AgSc3As2Te2 (P-4m2)

This crystal was modelled from AgIn3As2Te2 (P-4m2; itself a constructed crystal) by replacing In by Sc.

Structure relaxed by r2SCAN in the program VASP. Also run on that structure: the hybrid HSE06 (VASP). Relaxed separately: PBEsol (VASP) and the machine-learned potential PET-MAD-S 1.6.

Computing times, on virtual CPUs of a shared Intel Xeon server
Method | k-points | One run
r2SCAN (VASP) | 6×6×2 | not given
r2SCAN (GPAW) | 6×6×2 | 8 min on 8 CPUs
PBEsol (VASP) | 6×6×2 | not given
revTPSS (VASP) | 6×6×2 | not given
HSE06 (VASP) | 4×4×1 | not given
PET-MAD-S 1.6 | n/a | under 1 s on 1 CPU
One run is the wall time to compute the 8-atom cell from scratch, at fixed geometry with those k-points, plus any analysis of its bands, orbitals and charges, which differs between methods.

The cell's proportions changed by 52% as it relaxed. A machine-learned potential finds that this structure, once disturbed, distorts and gains at least 228 meV per atom. Spin-orbit coupling is left out of the properties listed below, though the crystal holds Te.

The crystal is tetragonal (P-4m2). Its primitive cell in POSCAR format:
AgSc3As2Te2
1.0
0 4.852 0
0 0 4.852
9.7955 0 0
As Ag Sc Te
2 1 3 2
Direct
0 0.5 0.4041
0.5 0 0.5959
0 0 0
0 0 0.5
0.5 0.5 0.3024
0.5 0.5 0.6976
0 0.5 0.8486
0.5 0 0.1514

Ag has 4 Te at 2.84 Å.

Property | r2SCAN | HSE06 | PBEsol | PET-MAD-S 1.6
Band gap (eV) | 1.12 | 1.58 | 0.44 | n/a
Formation energy (eV/atom) | −0.958 | n/a | −0.743 | −0.948
Volume per atom (Å³) | 28.83 | n/a | 27.15 | 28.57
Harmonic-mean electron mass (m_e) | n/a | n/a | 0.881 | n/a
Harmonic-mean hole mass (m_e) | 1.36 | n/a | 1.17 | n/a

In r2SCAN the gap is indirect; the valence edge is mainly Te p and Ag d; the conduction edge is mainly Sc d.

At 0 K, PET-MAD-S 1.6 finds it unstable against strain.